Relaxed surfaces of TiZr2Si2 (P4/mbm)

Miller indices refer to the conventional cell with roughly a = 6.9 Å, c = 3.7 Å. A slab's termination, or an adsorbate's site, needn't be the most stable one. Unless it was free, the lattice is the bulk crystal's, which may come from another functional.

A (211) slab (40 Si, 20 Ti and 40 Zr atoms), relaxed in r2SCAN:
100
Lattice="10.1939 0 0 -4.6304 14.6482 0 0 0 26.9028" pbc="T T F"
Ti 3.457 12.368 7.8
Si 5.043 4.407 8.312
Si -2.395 11.741 8.319
Si 1.02 0.689 8.383
Zr 7.745 4.004 8.433
Si 3.794 8.002 8.384
Zr 0.314 11.311 8.432
Zr 2.729 2.992 8.731
Zr 5.504 10.287 8.739
Ti 5.66 1.855 8.842
Zr 1.054 7.856 8.848
Si 1.459 13.831 8.8
Zr 8.477 0.559 8.852
Si -0.084 2.738 8.935
Si -1.354 6.513 8.87
Ti -1.733 9.168 8.857
Si 2.687 10.069 8.876
Zr 6.112 6.858 9.182
Zr -1.296 14.18 9.174
Ti 6.007 13.166 9.77
Ti 3.33 5.87 9.874
Zr 0.339 4.882 10.54
Zr 3.126 12.2 10.59
Si 3.836 1.612 10.804
Si 7.775 5.308 10.781
Si 6.61 8.926 10.827
Si 0.358 12.618 10.781
Zr 5.452 3.915 11.021
Ti 0.908 9.954 11.025
Zr -1.97 11.241 11.025
Zr 1.062 1.389 11.137
Ti 8.341 2.647 11.051
Zr 3.829 8.733 11.14
Si 8.951 0.001 11.378
Si 2.666 3.695 11.359
Si 1.539 7.319 11.357
Si 5.452 11.012 11.38
Zr 6.16 0.393 11.464
Zr -1.252 7.719 11.482
Ti 6.03 6.747 12.284
Ti -1.354 14.079 12.289
Zr 5.923 13.086 13.046
Si 6.611 2.482 13.138
Zr 3.145 5.762 13.053
Si 0.364 6.13 13.128
Si -0.805 9.812 13.139
Si 3.138 13.465 13.146
Ti 0.917 3.512 13.423
Zr 8.239 4.757 13.374
Zr 0.826 12.077 13.388
Zr 3.821 2.282 13.514
Zr 6.602 9.601 13.527
Ti 3.731 10.847 13.479
Si 1.509 0.894 13.756
Si 5.452 4.547 13.763
Si 4.283 8.228 13.773
Zr 1.502 8.596 13.849
Si -1.964 11.876 13.764
Zr 8.918 1.272 13.856
Ti 6.001 0.28 14.613
Ti -1.383 7.612 14.618
Zr 5.899 6.639 15.42
Zr -1.513 13.965 15.437
Si -0.805 3.347 15.522
Si 3.108 7.039 15.544
Si 1.982 10.663 15.543
Si -4.303 14.357 15.524
Zr 0.818 5.625 15.761
Zr 3.586 12.969 15.765
Zr 6.617 3.118 15.877
Ti 3.739 4.404 15.876
Zr -0.805 10.444 15.881
Ti -3.694 11.712 15.851
Si 4.289 1.74 16.121
Si 8.231 5.432 16.075
Si 7.066 9.05 16.121
Si 0.811 12.746 16.097
Zr 1.521 2.158 16.312
Zr 4.308 9.477 16.362
Ti 1.317 8.488 17.027
Ti 8.835 1.193 17.132
Zr 5.943 0.179 17.727
Zr -1.465 7.501 17.72
Si 1.96 4.289 18.025
Ti 6.381 5.19 18.045
Si 6.001 7.845 18.032
Si 4.731 11.62 17.967
Si 3.188 0.527 18.101
Zr 3.593 6.502 18.054
Ti -1.013 12.503 18.06
Zr -3.83 13.798 18.05
Zr -0.857 4.072 18.163
Zr 1.918 11.366 18.17
Zr 4.333 3.047 18.47
Si 0.853 6.356 18.517
Zr -3.098 10.354 18.469
Si 3.628 13.669 18.518
Si 7.042 2.617 18.583
Si -0.396 9.951 18.59
Ti 1.187 1.989 19.101

A (211) slab (40 Si, 20 Ti and 40 Zr atoms), relaxed in r2SCAN with the first 34 atoms held:
100
Lattice="10.1939 0 0 -4.6304 14.6482 0 0 0 26.1263" pbc="T T F"
Zr 8.226 4.771 11.02
Zr 0.814 12.096 11.02
Zr 3.834 2.263 11.122
Ti 0.933 3.517 11.071
Zr 6.616 9.587 11.122
Ti 3.715 10.841 11.071
Si 1.515 0.884 11.364
Si 5.449 4.548 11.37
Si 4.297 8.208 11.364
Si -1.964 11.872 11.37
Zr 8.931 1.281 11.485
Zr 1.519 8.605 11.485
Ti 6.03 0.295 12.261
Ti -1.382 7.619 12.261
Zr 5.911 6.633 13.038
Zr -1.502 13.957 13.038
Si -0.8 3.366 13.152
Si 3.133 7.03 13.158
Si 1.981 10.69 13.152
Si -4.279 14.355 13.158
Zr 0.814 5.651 13.4
Zr 3.595 12.975 13.4
Zr 6.616 3.143 13.502
Ti 3.715 4.397 13.451
Zr -0.796 10.467 13.502
Ti -3.697 11.721 13.451
Si 4.297 1.763 13.745
Si 7.078 9.087 13.745
Si 8.23 5.427 13.75
Si 0.818 12.751 13.75
Zr 1.519 2.16 13.865
Zr 4.301 9.485 13.865
Ti 8.812 1.174 14.642
Ti 1.4 8.498 14.642
Ti 3.465 5.934 7.806
Ti -3.947 13.258 7.806
Si 7.797 5.291 8.311
Si 0.384 12.615 8.311
Si 3.791 1.546 8.366
Zr 0.315 4.876 8.444
Si 6.572 8.87 8.366
Zr 3.097 12.2 8.444
Zr 5.505 3.838 8.724
Zr -1.907 11.162 8.724
Si 8.871 0.061 8.81
Ti 8.431 2.722 8.832
Si 1.458 7.385 8.81
Ti 1.019 10.046 8.832
Zr 1.051 1.449 8.855
Si 2.698 3.637 8.87
Zr 3.833 8.773 8.855
Si 5.48 10.961 8.87
Zr 6.112 0.397 9.167
Zr -1.3 7.721 9.167
Ti 5.996 6.716 9.771
Ti -1.417 14.04 9.771
Zr 3.123 5.758 10.599
Zr 5.905 13.082 10.599
Si 6.608 2.469 10.805
Si 0.356 6.172 10.79
Si -0.804 9.793 10.805
Si 3.138 13.496 10.79
Zr 5.899 0.193 15.42
Zr -1.513 7.517 15.42
Si 3.114 0.596 15.536
Si 1.985 4.228 15.542
Si 5.896 7.92 15.536
Si 4.766 11.552 15.542
Zr 3.591 6.52 15.765
Zr -3.821 13.844 15.765
Zr -0.803 4.002 15.882
Ti 6.51 5.28 15.856
Zr 1.979 11.326 15.882
Ti -0.902 12.604 15.856
Si 7.066 2.611 16.117
Si 0.813 6.307 16.102
Si -0.346 9.935 16.117
Si 3.595 13.631 16.102
Zr 4.312 3.039 16.349
Zr -3.1 10.363 16.349
Ti 1.317 2.052 17.032
Ti 4.098 9.376 17.032
Zr 8.729 1.063 17.728
Zr 1.317 8.387 17.728
Si 5.999 1.408 18.029
Si 4.748 5.193 17.953
Ti -1.037 6.072 18.046
Si -1.414 8.732 18.029
Si -2.664 12.517 17.953
Ti 1.744 13.396 18.046
Zr 3.587 0.062 18.056
Zr 6.369 7.386 18.056
Zr 1.93 4.925 18.17
Zr 4.711 12.249 18.17
Zr 7.094 3.925 18.467
Si 3.633 7.225 18.508
Zr -0.318 11.249 18.467
Si -3.779 14.549 18.508
Si -0.395 3.518 18.589
Si 2.387 10.843 18.589

A (201) slab (24 Si, 12 Ti and 24 Zr atoms), relaxed in r2SCAN:
60
Lattice="6.8704 0 0 0 10.1939 0 0 0 28.9639" pbc="T T F"
Si 0.938 1.032 7.489
Si 2.497 6.129 7.489
Zr 2.212 3.365 7.895
Zr 1.223 8.462 7.895
Ti 3.409 0.602 8.332
Ti 0.026 5.699 8.332
Zr 5.714 2.684 8.561
Si 4.308 5.007 8.633
Zr 4.591 7.781 8.561
Si 5.997 10.104 8.633
Si 0.874 3.839 10.086
Si 2.561 8.936 10.086
Zr 1.168 1.047 10.311
Zr 2.267 6.144 10.311
Ti 3.447 3.214 10.615
Ti 6.858 8.311 10.615
Zr 4.657 0.343 11.044
Zr 5.648 5.44 11.044
Si 6 2.674 11.314
Si 4.306 7.771 11.314
Si 2.58 1.511 12.573
Si 0.855 6.608 12.573
Zr 1.199 3.825 12.839
Zr 2.236 8.922 12.839
Ti 0.003 0.949 13.23
Ti 3.432 6.046 13.23
Zr 4.618 3.129 13.598
Zr 5.688 8.226 13.598
Si 4.301 0.347 13.843
Si 6.005 5.444 13.843
Si 2.57 4.301 15.121
Si 0.866 9.398 15.121
Zr 2.253 1.52 15.365
Zr 1.183 6.617 15.365
Ti 6.867 3.699 15.734
Ti 3.438 8.796 15.734
Zr 5.671 0.823 16.125
Zr 4.634 5.92 16.125
Si 4.29 3.137 16.391
Si 6.015 8.234 16.391
Si 0.871 1.974 17.649
Si 2.565 7.071 17.649
Zr 2.213 4.305 17.919
Zr 1.222 9.402 17.919
Ti 3.423 1.434 18.349
Ti 0.012 6.531 18.349
Zr 5.702 3.6 18.653
Zr 4.603 8.697 18.653
Si 5.996 0.809 18.878
Si 4.309 5.906 18.878
Si 0.873 4.738 20.331
Si 2.562 9.835 20.331
Zr 1.156 1.964 20.402
Zr 2.279 7.061 20.402
Ti 3.461 4.046 20.632
Ti 6.844 9.143 20.632
Zr 4.658 1.283 21.068
Zr 5.648 6.38 21.068
Si 5.933 3.616 21.475
Si 4.373 8.713 21.475

A (100) slab (32 Si, 16 Ti and 32 Zr atoms), relaxed in r2SCAN:
80
Lattice="7.5309 0 0 0 13.7407 0 0 0 28.7407" pbc="T T F"
Ti 0 10.274 7.687
Ti 3.765 10.274 7.687
Si 0 7.683 8.381
Si 3.765 7.683 8.381
Si 0 0.689 8.455
Si 3.765 0.689 8.455
Zr 1.883 12.551 8.723
Zr 5.648 12.551 8.723
Zr 1.883 5.859 8.819
Zr 5.648 5.859 8.819
Zr 1.883 2.188 9.671
Zr 5.648 2.188 9.671
Zr 1.883 9.13 9.711
Zr 5.648 9.13 9.711
Si 0 4.324 10.04
Si 3.765 4.324 10.04
Si 0 11.199 10.128
Si 3.765 11.199 10.128
Ti 0 6.858 10.952
Ti 3.765 6.858 10.952
Ti 0 13.717 10.984
Ti 3.765 13.717 10.984
Si 0 2.562 11.737
Si 3.765 2.562 11.737
Si 0 9.438 11.806
Si 3.765 9.438 11.806
Zr 1.883 4.62 12.103
Zr 5.648 4.62 12.103
Zr 1.883 11.492 12.158
Zr 5.648 11.492 12.158
Zr 1.883 1.205 13.161
Zr 5.648 1.205 13.161
Zr 1.883 8.072 13.187
Zr 5.648 8.072 13.187
Si 0 6.002 13.505
Si 3.765 6.002 13.505
Si 0 12.88 13.523
Si 3.765 12.88 13.523
Ti 0 3.433 14.345
Ti 3.765 3.433 14.345
Ti 0 10.308 14.396
Ti 3.765 10.308 14.396
Si 0 0.86 15.218
Si 3.765 0.86 15.218
Si 0 7.739 15.236
Si 3.765 7.739 15.236
Zr 1.883 5.668 15.554
Zr 5.648 5.668 15.554
Zr 1.883 12.536 15.58
Zr 5.648 12.536 15.58
Zr 1.883 2.249 16.583
Zr 5.648 2.249 16.583
Zr 1.883 9.12 16.638
Zr 5.648 9.12 16.638
Si 0 4.303 16.934
Si 3.765 4.303 16.934
Si 0 11.179 17.004
Si 3.765 11.179 17.004
Ti 0 0.024 17.757
Ti 3.765 0.024 17.757
Ti 0 6.883 17.789
Ti 3.765 6.883 17.789
Si 0 2.541 18.612
Si 3.765 2.541 18.612
Si 0 9.417 18.701
Si 3.765 9.417 18.701
Zr 1.883 4.61 19.03
Zr 5.648 4.61 19.03
Zr 1.883 11.553 19.07
Zr 5.648 11.553 19.07
Zr 1.883 7.881 19.921
Zr 5.648 7.881 19.921
Zr 1.883 1.189 20.018
Zr 5.648 1.189 20.018
Si 0 13.052 20.286
Si 3.765 13.052 20.286
Si 0 6.058 20.36
Si 3.765 6.058 20.36
Ti 0 3.466 21.054
Ti 3.765 3.466 21.054

A (310) slab (40 Si, 20 Ti and 40 Zr atoms), relaxed in r2SCAN:
100
Lattice="7.5309 0 0 0 21.726 0 0 0 24.7714" pbc="T T F"
Si 0 17.256 7.638
Si 3.765 17.256 7.638
Zr 1.883 10.637 7.742
Zr 5.648 10.637 7.742
Zr 1.883 6.829 7.901
Zr 5.648 6.829 7.901
Si 0 4.934 8.029
Si 3.765 4.934 8.029
Si 0 21.171 8.003
Si 3.765 21.171 8.003
Ti 0 12.983 8.116
Ti 3.765 12.983 8.116
Ti 0 2.155 8.197
Ti 3.765 2.155 8.197
Zr 1.883 19.099 8.279
Zr 5.648 19.099 8.279
Zr 1.883 15.575 8.472
Zr 5.648 15.575 8.472
Si 0 8.711 8.559
Si 3.765 8.711 8.559
Si 0 10.88 9.693
Si 3.765 10.88 9.693
Zr 1.883 0.444 9.816
Zr 5.648 0.444 9.816
Zr 1.883 3.996 9.759
Zr 5.648 3.996 9.759
Si 0 20.093 10.149
Si 3.765 20.093 10.149
Ti 0 6.539 10.201
Ti 3.765 6.539 10.201
Si 0 14.693 10.208
Si 3.765 14.693 10.208
Ti 0 17.393 10.259
Ti 3.765 17.393 10.259
Zr 1.883 12.63 10.532
Zr 5.648 12.63 10.532
Zr 1.883 9.057 10.646
Zr 5.648 9.057 10.646
Si 0 2.152 10.802
Si 3.765 2.152 10.802
Si 0 4.344 11.838
Si 3.765 4.344 11.838
Zr 1.883 19.25 11.926
Zr 5.648 19.25 11.926
Zr 1.883 15.627 12.071
Zr 5.648 15.627 12.071
Ti 0 0 12.386
Ti 3.765 0 12.386
Si 0 8.154 12.381
Si 3.765 8.154 12.381
Ti 0 10.863 12.386
Ti 3.765 10.863 12.386
Si 0 13.572 12.39
Si 3.765 13.572 12.39
Zr 1.883 6.099 12.701
Zr 5.648 6.099 12.701
Zr 1.883 2.476 12.846
Zr 5.648 2.476 12.846
Si 0 17.382 12.933
Si 3.765 17.382 12.933
Si 0 19.574 13.97
Si 3.765 19.574 13.97
Zr 1.883 12.669 14.125
Zr 5.648 12.669 14.125
Zr 1.883 9.096 14.24
Zr 5.648 9.096 14.24
Ti 0 4.333 14.512
Ti 3.765 4.333 14.512
Si 0 1.633 14.622
Si 3.765 1.633 14.622
Si 0 7.033 14.563
Si 3.765 7.033 14.563
Ti 0 15.187 14.571
Ti 3.765 15.187 14.571
Zr 1.883 17.73 15.013
Zr 5.648 17.73 15.013
Zr 1.883 21.282 14.955
Zr 5.648 21.282 14.955
Si 0 10.846 15.079
Si 3.765 10.846 15.079
Si 0 13.015 16.213
Si 3.765 13.015 16.213
Zr 1.883 6.151 16.299
Zr 5.648 6.151 16.299
Zr 1.883 2.627 16.492
Zr 5.648 2.627 16.492
Ti 0 19.571 16.574
Ti 3.765 19.571 16.574
Ti 0 8.743 16.656
Ti 3.765 8.743 16.656
Si 0 16.792 16.743
Si 3.765 16.792 16.743
Si 0 0.555 16.768
Si 3.765 0.555 16.768
Zr 1.883 14.897 16.871
Zr 5.648 14.897 16.871
Zr 1.883 11.089 17.03
Zr 5.648 11.089 17.03
Si 0 4.47 17.133
Si 3.765 4.47 17.133

A (210) slab (32 Si, 16 Ti and 32 Zr atoms, net moment 1.6 μB), relaxed in r2SCAN with the first 32 atoms held:
80
Lattice="7.5309 0 0 0 15.3626 0 0 0 26.8219" pbc="T T F"
Zr 1.883 1.602 11.172
Zr 5.648 1.602 11.172
Si 0 3.451 11.789
Si 3.765 3.451 11.789
Si 0 14.977 11.796
Si 3.765 14.977 11.796
Ti 0 12.29 12.175
Ti 3.765 12.29 12.175
Si 0 5.767 12.561
Si 3.765 5.767 12.561
Si 0 9.603 12.553
Si 3.765 9.603 12.553
Zr 1.883 7.615 13.177
Zr 5.648 7.615 13.177
Zr 1.883 14.36 13.645
Zr 5.648 14.36 13.645
Ti 0 1.536 13.711
Ti 3.765 1.536 13.711
Zr 1.883 4.075 13.777
Zr 5.648 4.075 13.777
Zr 1.883 10.82 14.245
Zr 5.648 10.82 14.245
Si 0 8.832 14.869
Si 3.765 8.832 14.869
Si 0 12.669 14.861
Si 3.765 12.669 14.861
Ti 0 6.145 15.247
Ti 3.765 6.145 15.247
Si 0 3.458 15.626
Si 3.765 3.458 15.626
Si 0 14.984 15.633
Si 3.765 14.984 15.633
Zr 1.879 11.418 7.615
Zr 5.652 11.418 7.615
Zr 1.893 0.926 7.731
Zr 5.638 0.926 7.731
Ti 0 13.806 7.695
Ti 3.765 13.86 7.672
Zr 1.886 7.657 8.301
Zr 5.644 7.657 8.301
Si 0 5.806 8.704
Si 3.765 5.798 8.704
Si 0 9.62 8.678
Si 3.765 9.624 8.675
Ti 0 3.038 9.11
Ti 3.765 3.011 9.109
Si 0 0.402 9.473
Si 3.765 0.387 9.487
Si 0 11.927 9.498
Si 3.765 11.938 9.489
Zr 1.877 13.778 10.086
Zr 5.654 13.778 10.086
Zr 1.879 5.135 10.541
Zr 5.652 5.135 10.541
Ti 0 7.701 10.631
Ti 3.765 7.699 10.629
Zr 1.885 10.254 10.703
Zr 5.646 10.254 10.703
Zr 1.883 1.461 16.299
Zr 5.648 1.461 16.299
Ti 0 10.767 16.743
Ti 3.765 10.767 16.743
Zr 1.883 8.207 16.779
Zr 5.648 8.207 16.779
Zr 1.883 13.31 16.89
Zr 5.648 13.31 16.89
Zr 1.882 4.683 17.378
Zr 5.648 4.683 17.378
Si 0 2.695 17.929
Si 3.765 2.695 17.929
Si 0 6.574 17.89
Si 3.765 6.574 17.89
Ti 0 15.336 18.181
Ti 3.765 15.336 18.181
Si 0 8.862 18.705
Si 3.765 8.862 18.705
Si 0 12.603 18.751
Si 3.765 12.603 18.751
Zr 1.883 10.712 19.147
Zr 5.648 10.712 19.147

A (221) slab (24 Si, 12 Ti and 24 Zr atoms), relaxed in r2SCAN:
60
Lattice="9.7162 0 0 4.8581 8.9619 0 0 0 27.2471" pbc="T T F"
Si 7.1 6.858 7.419
Zr 0.86 0.19 7.771
Zr 7.253 4.354 8.252
Si 6.046 1.806 8.533
Si 8.477 1.806 8.46
Ti 9.56 6.476 8.621
Ti 4.886 6.454 8.68
Zr 12.176 8.35 9.019
Si 12.104 5.614 9.314
Si 2.472 1.275 9.514
Zr 10.41 3.385 9.591
Zr 4.167 3.455 9.585
Zr 7.287 7.526 10.156
Ti 4.875 0.548 10.516
Ti 9.723 0.501 10.539
Si 6.061 5.013 10.624
Si 8.506 5.006 10.587
Zr 7.295 2.513 10.973
Si 2.415 4.36 11.55
Zr 10.46 6.604 11.519
Zr 4.09 6.589 11.567
Si 12.139 8.856 11.592
Zr 2.429 1.722 12.204
Ti 4.847 3.7 12.609
Ti 9.721 3.692 12.593
Si 6.073 8.175 12.596
Si 8.52 8.19 12.6
Zr 7.307 5.686 13.032
Zr 5.593 0.808 13.628
Zr 8.982 0.784 13.619
Si 7.296 3.041 13.627
Si 12.136 7.513 13.62
Zr 12.125 4.868 14.215
Si 10.913 2.364 14.647
Ti 4.869 6.854 14.638
Si 3.644 2.379 14.651
Ti 9.712 6.862 14.654
Zr 7.287 8.831 15.042
Si 7.293 1.698 15.655
Zr 8.972 3.95 15.728
Zr 5.626 3.965 15.68
Si 7.301 6.194 15.697
Zr 12.137 8.041 16.274
Si 3.655 5.541 16.622
Ti 9.699 1.044 16.73
Ti 4.852 1.091 16.708
Si 10.927 5.548 16.66
Zr 2.429 3.028 17.09
Si 2.387 0.317 17.733
Zr 5.549 7.099 17.662
Zr 9.023 7.169 17.656
Si 7.329 4.94 17.933
Zr 7.256 2.205 18.227
Ti 4.83 4.099 18.567
Ti 9.873 4.081 18.627
Si 13.387 8.749 18.713
Si 10.955 8.748 18.787
Zr 12.179 6.2 18.995
Zr 3.998 1.402 19.476
Si 2.616 3.695 19.828

A (111) slab (32 Si, 16 Ti and 32 Zr atoms), relaxed in r2SCAN:
80
Lattice="9.7162 0 0 0 12.293 0 0 0 26.9045" pbc="T T F"
Si 6.136 0.491 7.589
Si 8.436 0.491 7.589
Zr 7.287 2.936 8.09
Zr 2.429 9.218 8.125
Si 7.287 5.679 8.173
Si 2.429 11.826 8.238
Zr 0.701 1.543 9.008
Zr 4.157 1.543 9.007
Ti 0.035 10.843 9.016
Ti 4.823 10.843 9.017
Ti 4.931 4.724 9.132
Ti 9.643 4.723 9.132
Zr 5.6 7.65 9.091
Zr 8.974 7.65 9.091
Si 2.429 3.723 9.497
Si 7.287 9.795 9.593
Zr 7.287 0.224 10.125
Zr 2.429 6.429 10.09
Si 6.064 2.706 10.512
Si 8.51 2.707 10.512
Si 1.196 8.879 10.487
Si 3.662 8.879 10.487
Zr 7.287 5.225 10.942
Zr 2.429 11.37 10.948
Si 2.429 1.779 11.191
Si 7.287 7.925 11.233
Zr 0.757 3.881 11.927
Zr 4.102 3.881 11.927
Ti 0.002 0.794 11.971
Ti 4.857 0.794 11.97
Ti 0 6.939 11.956
Ti 4.857 6.939 11.955
Zr 5.613 10.013 11.957
Zr 8.961 10.013 11.958
Si 2.429 5.995 12.703
Si 7.287 12.117 12.751
Zr 7.287 2.513 13.032
Zr 2.429 8.673 13.003
Si 6.058 4.997 13.452
Si 8.516 4.998 13.452
Si 1.2 11.15 13.453
Si 3.658 11.15 13.453
Zr 2.429 1.341 13.872
Zr 7.287 7.474 13.902
Si 2.429 4.031 14.153
Si 7.287 10.152 14.202
Ti 4.86 3.06 14.934
Ti 9.715 3.061 14.934
Zr 0.755 6.134 14.947
Zr 4.103 6.134 14.947
Ti -0.001 9.208 14.949
Ti 4.858 9.208 14.949
Zr 5.615 12.266 14.977
Zr 8.96 12.266 14.978
Si 7.287 2.075 15.713
Si 2.429 8.223 15.672
Zr 7.287 4.777 15.956
Zr 2.429 10.922 15.963
Si 1.206 1.148 16.392
Si 3.652 1.148 16.392
Si 6.054 7.268 16.417
Si 8.52 7.269 16.417
Zr 2.429 3.631 16.779
Zr 7.287 9.718 16.815
Si 2.429 6.352 17.312
Si 7.287 0.131 17.407
Zr 0.742 8.497 17.813
Zr 4.116 8.498 17.813
Ti 0.073 11.424 17.773
Ti 4.785 11.424 17.772
Zr 5.559 2.312 17.896
Zr 9.015 2.311 17.897
Ti 4.893 5.305 17.889
Ti 9.681 5.305 17.888
Si 7.287 4.321 18.666
Si 2.429 10.469 18.732
Zr 2.428 0.919 18.815
Zr 7.287 6.93 18.779
Si 1.278 3.364 19.315
Si 3.578 3.364 19.315

A (301) slab (48 Si, 24 Ti and 48 Zr atoms), relaxed in r2SCAN:
120
Lattice="6.8704 0 0 0 26.4431 0 0 0 27.7182" pbc="T T F"
Zr 1.223 22.451 7.748
Si 2.483 20.101 7.779
Ti 3.494 24.728 7.779
Si 6.076 24.164 8.159
Zr 4.588 21.94 8.509
Si 0.888 1.865 8.674
Zr 2.284 4.117 8.692
Zr 2.216 17.474 8.725
Ti 0.034 19.84 8.697
Si 0.938 15.112 8.772
Si 4.171 5.896 9.147
Si 4.311 19.22 9.114
Zr 5.677 3.695 9.433
Zr 5.715 16.932 9.512
Zr 1.147 25.626 9.495
Ti 3.371 1.545 9.563
Si 2.509 10.112 9.67
Zr 1.224 12.477 9.677
Ti 3.408 14.858 9.676
Si 2.554 23.339 9.79
Si 6.001 1.016 10.089
Si 5.995 14.229 10.099
Zr 2.33 7.404 10.436
Zr 4.58 11.93 10.438
Zr 4.635 25.09 10.351
Ti 0.028 9.845 10.536
Zr 2.265 20.655 10.545
Ti 6.867 22.832 10.456
Si 0.887 5.083 10.681
Si 0.876 18.35 10.78
Si 4.299 9.228 11.036
Si 4.309 22.437 11.205
Zr 5.663 6.859 11.255
Ti 3.429 4.597 11.402
Ti 3.448 17.839 11.425
Zr 5.653 20.103 11.398
Zr 1.17 2.403 11.464
Zr 1.165 15.659 11.55
Si 2.547 0.077 11.647
Si 2.564 13.354 11.739
Si 5.999 4.198 12.104
Si 6.006 17.443 12.218
Zr 4.635 1.864 12.305
Ti 6.86 12.828 12.352
Zr 4.651 15.115 12.389
Ti 6.861 26.075 12.355
Zr 2.285 10.634 12.45
Zr 2.23 23.859 12.466
Si 0.892 8.298 12.558
Si 0.855 21.543 12.671
Si 4.304 12.432 13.146
Si 4.29 25.64 13.116
Ti 3.45 7.805 13.246
Zr 5.673 10.093 13.254
Zr 5.677 23.329 13.347
Zr 1.185 5.622 13.367
Ti 3.432 21.101 13.409
Zr 1.2 18.864 13.475
Si 2.568 3.302 13.591
Si 2.583 16.544 13.699
Si 6.018 7.408 14.018
Si 6.004 20.65 14.127
Zr 4.635 5.088 14.242
Ti 6.867 2.851 14.309
Zr 2.242 0.623 14.371
Zr 4.62 18.33 14.35
Zr 2.238 13.859 14.463
Ti 0.015 16.148 14.471
Si 0.869 11.52 14.572
Si 0.855 24.755 14.602
Si 4.29 2.409 15.047
Si 4.327 15.655 15.16
Zr 5.665 0.092 15.252
Zr 1.216 8.837 15.328
Zr 5.72 13.318 15.267
Ti 3.425 11.124 15.366
Zr 1.2 22.088 15.413
Ti 3.426 24.319 15.362
Si 2.57 6.509 15.5
Si 2.564 19.754 15.614
Si 5.999 10.598 15.978
Si 5.983 23.875 16.071
Zr 4.6 8.293 16.167
Zr 2.217 3.849 16.32
Ti 0.013 6.114 16.292
Ti 6.864 19.355 16.315
Zr 4.606 21.549 16.254
Si 0.874 1.515 16.513
Zr 2.228 17.093 16.463
Si 0.864 14.724 16.681
Si 4.311 5.602 16.938
Si 4.322 18.869 17.036
Zr 5.7 3.298 17.173
Ti 3.463 14.107 17.181
Ti 3.432 1.12 17.262
Zr 1.144 12.022 17.28
Zr 5.765 16.548 17.281
Zr 1.2 25.305 17.366
Si 2.559 9.724 17.618
Si 2.567 22.936 17.628
Si 5.99 0.613 17.929
Ti 6.843 9.094 18.041
Zr 4.659 11.475 18.04
Si 5.945 13.84 18.048
Zr 2.28 7.021 18.205
Ti 6.807 22.407 18.156
Zr 4.582 24.77 18.222
Zr 2.242 20.257 18.284
Si 0.876 4.732 18.604
Si 0.736 18.056 18.571
Si 4.373 8.84 18.946
Ti 3.469 4.114 19.02
Zr 5.651 6.479 18.992
Zr 5.72 19.835 19.025
Si 4.323 22.087 19.043
Zr 1.152 2.012 19.209
Si 2.641 26.231 19.558
Si 5.918 3.852 19.938
Ti 0.058 25.662 19.938
Zr 4.657 1.503 19.97
